Relaxed structures from a DFT study of these cases:
- dichlorobis(cyclopentadienyl)hafnium adsorbed on a full inhibitor layer of (dimethylamino)trimethylsilane (bound by SiMe3(NMe2) → SiC5H14N* + ½ H2; 1.9 per nm²) on bare Ru(0001)
- the reaction HfCp2Cl2 → C10H9Cl2Hf* + H* (by C-H scission; HfCp2Cl2 = dichlorobis(cyclopentadienyl)hafnium) at a full inhibitor layer of (dimethylamino)trimethylsilane (bound by SiMe3(NMe2) → SiC5H14N* + ½ H2; 1.9 per nm²) on bare Ru(0001)
- the reaction HfCp2Cl2 → Hf(C5H5)2Cl* + Cl* (HfCp2Cl2 = dichlorobis(cyclopentadienyl)hafnium) at a full inhibitor layer of (dimethylamino)trimethylsilane (bound by SiMe3(NMe2) → SiC5H14N* + ½ H2; 1.9 per nm²) on bare Ru(0001)
- the reaction [C5H14NSi]* + HfCp2Cl2 → Cl* + [C5H14NSi]Hf(C5H5)2Cl* (HfCp2Cl2 = dichlorobis(cyclopentadienyl)hafnium) at a full inhibitor layer of (dimethylamino)trimethylsilane (bound by SiMe3(NMe2) → SiC5H14N* + ½ H2; 1.9 per nm²) on bare Ru(0001)
- dichlorobis(cyclopentadienyl)hafnium adsorbed on a full inhibitor layer of (dimethylamino)trimethylsilane (bound by SiMe3(NMe2) → SiC5H14N* + ½ H2; 1.9 per nm²), less one molecule per cell, on bare Ru(0001)
- the reaction HfCp2Cl2 → Hf(C5H5)2Cl* + Cl* (HfCp2Cl2 = dichlorobis(cyclopentadienyl)hafnium) at a full inhibitor layer of (dimethylamino)trimethylsilane (bound by SiMe3(NMe2) → SiC5H14N* + ½ H2; 1.9 per nm²), less one molecule per cell, on bare Ru(0001)

They can include metastable forms and reference structures, such as a clean host or a free molecule. Learned potentials proposed many of the starting structures, and made any amorphous part.

A slab (C20Cl2H38HfN2Ru100Si2), relaxed in r2SCAN+rVV10 with the first 50 atoms held:
165
Lattice="13.485 0 0 -6.7425 11.6784 0 0 0 25" pbc="T T F"
Ru 0 1.557 6
Ru 2.697 1.557 6
Ru 5.394 1.557 6
Ru 8.091 1.557 6
Ru 10.788 1.557 6
Ru -1.349 3.893 6
Ru 1.348 3.893 6
Ru 4.045 3.893 6
Ru 6.742 3.893 6
Ru 9.439 3.893 6
Ru -2.697 6.229 6
Ru 0 6.229 6
Ru 2.697 6.229 6
Ru 5.394 6.229 6
Ru 8.091 6.229 6
Ru -4.046 8.564 6
Ru -1.349 8.564 6
Ru 1.348 8.564 6
Ru 4.045 8.564 6
Ru 6.742 8.564 6
Ru -5.394 10.9 6
Ru -2.697 10.9 6
Ru 0 10.9 6
Ru 2.697 10.9 6
Ru 5.394 10.9 6
Ru 1.348 0.779 8.126
Ru 4.045 0.779 8.126
Ru 6.742 0.779 8.126
Ru 9.439 0.779 8.126
Ru 12.136 0.779 8.126
Ru 0 3.114 8.126
Ru 2.697 3.114 8.126
Ru 5.394 3.114 8.126
Ru 8.091 3.114 8.126
Ru 10.788 3.114 8.126
Ru -1.349 5.45 8.126
Ru 1.348 5.45 8.126
Ru 4.045 5.45 8.126
Ru 6.742 5.45 8.126
Ru 9.439 5.45 8.126
Ru -2.697 7.786 8.126
Ru 0 7.786 8.126
Ru 2.697 7.786 8.126
Ru 5.394 7.786 8.126
Ru 8.091 7.786 8.126
Ru -4.046 10.121 8.126
Ru -1.349 10.121 8.126
Ru 1.348 10.121 8.126
Ru 4.045 10.121 8.126
Ru 6.742 10.121 8.126
Ru 0.003 1.57 10.246
Ru 2.694 1.566 10.246
Ru 8.088 1.561 10.243
Ru -1.343 3.89 10.246
Ru 6.753 3.901 10.228
Ru 2.694 6.226 10.237
Ru 5.4 6.221 10.229
Ru -1.348 8.561 10.247
Ru -5.395 10.913 10.245
Ru -2.684 10.894 10.246
Ru 5.395 1.556 10.252
Ru 10.781 1.557 10.257
Ru 1.339 3.886 10.274
Ru 4.051 3.896 10.255
Ru 9.435 3.896 10.266
Ru -2.699 6.227 10.259
Ru -0.001 6.213 10.264
Ru 8.085 6.222 10.286
Ru -4.042 8.557 10.254
Ru 1.349 8.574 10.272
Ru 4.031 8.571 10.252
Ru 6.742 8.561 10.259
Ru 0.011 10.891 10.251
Ru 2.688 10.893 10.251
Ru 5.383 10.898 10.254
Ru 1.34 0.74 12.327
Ru 4.052 0.788 12.275
Ru 6.734 0.815 12.268
Ru 9.453 0.792 12.282
Ru 12.101 0.754 12.269
Ru 2.717 3.083 12.296
Ru 5.413 3.111 12.293
Ru 8.092 3.095 12.296
Ru 10.769 3.091 12.277
Ru 6.712 5.444 12.341
Ru -1.334 5.455 12.281
Ru 1.36 5.456 12.31
Ru 4.058 5.451 12.305
Ru -2.671 7.769 12.284
Ru -0.039 7.778 12.296
Ru 2.709 7.765 12.306
Ru 5.391 7.786 12.28
Ru -4.029 10.14 12.273
Ru -1.377 10.14 12.334
Ru 4.058 10.133 12.292
Ru 6.702 10.141 12.274
Ru -0.017 3.085 12.411
Ru 9.47 5.437 12.384
Ru 8.079 7.78 12.372
Ru 1.346 10.143 12.402
H 7.958 8.991 13.875
Cl 2.804 6.205 14.31
C 1.236 0.204 14.398
H 0.146 7.289 14.436
C -1.742 10.383 14.429
H 5.466 3.175 14.472
H 2.995 3.35 14.539
H 8.959 0.536 14.648
H 11.188 2.861 14.629
H 5.42 8.262 14.618
H 7.178 0.606 14.693
H 11.931 1.247 14.721
N -0.173 2.87 14.713
C 7.672 8.241 14.684
N 1.259 10.327 14.711
H -6.362 11.242 14.67
H -4.601 11.361 14.748
H -1.885 11.432 14.733
H 8.104 2.663 14.827
Cl 9.93 5.374 14.811
H -2.642 9.835 14.753
H -0.9 4.838 14.933
H 3.345 10.124 14.934
Hf 7.46 5.749 14.961
C 8.057 0.072 15.079
C 12.009 2.283 15.078
H 0.849 4.678 15.123
H 2.437 8.615 15.121
C 6.122 3.604 15.229
C 6.336 8.016 15.152
Si 1.143 1.783 15.346
C -0.106 4.206 15.34
C -0.233 7.791 15.345
Si -0.312 9.654 15.337
C 2.428 9.679 15.341
C 2.733 2.749 15.426
C 7.475 3.277 15.461
H -1.237 7.389 15.516
H 3.562 2.054 15.588
H -3.858 8.003 15.708
C 8.552 7.932 15.752
H 8.093 0.205 16.169
H 11.864 2.293 16.168
H 0.416 7.443 16.156
H 2.708 3.446 16.269
C 5.696 4.48 16.252
H 4.71 4.912 16.336
H -0.246 4.137 16.429
H 2.42 9.833 16.43
C 6.416 7.519 16.461
C 7.876 3.92 16.661
C 7.791 7.457 16.828
C 0.715 1.396 17.142
H 8.859 3.873 17.104
H 5.577 7.247 17.083
H -0.125 0.704 17.23
C 6.773 4.636 17.158
C -0.429 10.132 17.159
H -0.619 11.198 17.302
H 1.584 0.905 17.591
H -1.28 9.594 17.587
H 0.496 2.281 17.745
H 0.452 9.858 17.746
H 8.181 7.125 17.779
H 6.758 5.224 18.061

A slab (C20Cl2H38HfN2Ru100Si2), relaxed in r2SCAN+rVV10 with the first 50 atoms held:
165
Lattice="13.485 0 0 -6.7425 11.6784 0 0 0 25" pbc="T T F"
Ru 0 1.557 6
Ru 2.697 1.557 6
Ru 5.394 1.557 6
Ru 8.091 1.557 6
Ru 10.788 1.557 6
Ru -1.349 3.893 6
Ru 1.348 3.893 6
Ru 4.045 3.893 6
Ru 6.742 3.893 6
Ru 9.439 3.893 6
Ru -2.697 6.229 6
Ru 0 6.229 6
Ru 2.697 6.229 6
Ru 5.394 6.229 6
Ru 8.091 6.229 6
Ru -4.046 8.564 6
Ru -1.349 8.564 6
Ru 1.348 8.564 6
Ru 4.045 8.564 6
Ru 6.742 8.564 6
Ru -5.394 10.9 6
Ru -2.697 10.9 6
Ru 0 10.9 6
Ru 2.697 10.9 6
Ru 5.394 10.9 6
Ru 1.348 0.779 8.126
Ru 4.045 0.779 8.126
Ru 6.742 0.779 8.126
Ru 9.439 0.779 8.126
Ru 12.136 0.779 8.126
Ru 0 3.114 8.126
Ru 2.697 3.114 8.126
Ru 5.394 3.114 8.126
Ru 8.091 3.114 8.126
Ru 10.788 3.114 8.126
Ru -1.349 5.45 8.126
Ru 1.348 5.45 8.126
Ru 4.045 5.45 8.126
Ru 6.742 5.45 8.126
Ru 9.439 5.45 8.126
Ru -2.697 7.786 8.126
Ru 0 7.786 8.126
Ru 2.697 7.786 8.126
Ru 5.394 7.786 8.126
Ru 8.091 7.786 8.126
Ru -4.046 10.121 8.126
Ru -1.349 10.121 8.126
Ru 1.348 10.121 8.126
Ru 4.045 10.121 8.126
Ru 6.742 10.121 8.126
Ru 0.004 1.576 10.248
Ru 2.699 1.562 10.23
Ru 6.759 3.895 10.223
Ru 2.7 6.221 10.233
Ru 5.396 6.215 10.23
Ru -4.053 8.571 10.242
Ru 4.039 8.571 10.246
Ru 6.749 8.558 10.246
Ru -5.396 10.91 10.205
Ru -2.696 10.899 10.228
Ru 0.004 10.893 10.241
Ru 2.702 10.892 10.242
Ru 5.38 10.892 10.241
Ru 5.399 1.539 10.266
Ru 8.085 1.554 10.251
Ru 10.784 1.567 10.252
Ru -1.333 3.889 10.265
Ru 1.348 3.882 10.277
Ru 4.052 3.89 10.257
Ru 9.439 3.891 10.268
Ru -2.694 6.215 10.264
Ru -0.004 6.217 10.269
Ru 8.094 6.222 10.272
Ru -1.335 8.571 10.259
Ru 1.34 8.575 10.27
Ru 1.322 0.743 12.319
Ru 12.135 0.746 12.288
Ru 4.039 0.803 12.295
Ru 6.712 0.785 12.287
Ru 9.457 0.803 12.279
Ru 2.723 3.055 12.28
Ru 5.418 3.104 12.315
Ru 8.101 3.09 12.288
Ru 10.778 3.101 12.291
Ru -1.326 5.446 12.294
Ru 4.052 5.442 12.306
Ru 6.716 5.43 12.314
Ru 1.362 5.456 12.314
Ru -2.692 7.79 12.304
Ru 0 7.761 12.313
Ru 2.711 7.767 12.291
Ru 5.405 7.776 12.28
Ru 8.056 7.77 12.349
Ru -3.968 10.112 12.309
Ru 4.047 10.11 12.276
Ru 6.752 10.151 12.263
Ru 0.028 3.115 12.428
Ru 9.462 5.421 12.374
Ru 1.401 10.162 12.392
Ru -1.348 10.096 12.55
C -2.825 9.409 13.843
C 0.048 0.102 13.979
H 8.006 8.841 14.033
H 12.418 0.395 14.145
H -2.76 8.252 14.099
H 5.543 2.709 14.331
Cl 2.833 6.273 14.292
H 5.307 8.34 14.334
H 6.812 10.743 14.39
H 9.294 0.545 14.594
H 7.513 0.713 14.609
N 1.468 10.401 14.603
H 0.217 7.313 14.681
Si -0.287 9.836 14.655
N 0.061 2.894 14.794
C 7.524 8.154 14.778
H -3.065 9.782 14.844
H 3.127 1.882 14.874
H 11.485 2.356 14.863
Cl 9.634 5.326 14.852
Hf 7.157 5.635 14.95
C 8.349 0.12 14.992
H -1.653 4.087 14.95
C 6.121 7.968 14.973
H 3.494 10.015 15.006
H 8.146 2.678 15.066
C 6.017 3.337 15.099
H 1.907 3.884 15.074
H 0.482 4.926 15.149
H 2.444 8.591 15.075
Si 0.718 1.271 15.267
C -1.319 3.104 15.28
C 2.503 9.647 15.312
C 0.88 3.947 15.425
C -0.187 8.079 15.361
H 2.925 0.288 15.57
C 2.551 1.316 15.61
C 7.344 3.207 15.562
H -1.19 7.745 15.638
H 5.531 0.19 15.87
H 4.284 4.478 15.899
C 5.317 4.18 15.995
C 8.174 7.756 15.973
H 8.373 0.23 16.086
H -4.247 7.777 16.143
C -0.978 10.832 16.12
C 5.927 7.408 16.249
H 0.438 8.061 16.26
H -1.367 3.069 16.377
H 2.402 9.787 16.398
H 0.859 3.858 16.522
H -1.891 10.366 16.497
H 2.752 1.711 16.611
H 4.972 7.145 16.679
H 12.344 0.614 16.828
C 7.457 3.941 16.771
C -0.065 0.778 16.906
C 7.202 7.295 16.873
H -0.258 10.833 16.946
C 6.196 4.508 17.049
H -6.353 11.513 17.226
H 8.351 4.042 17.368
H 0.115 1.51 17.699
H 5.949 5.115 17.905
H 7.393 6.928 17.869
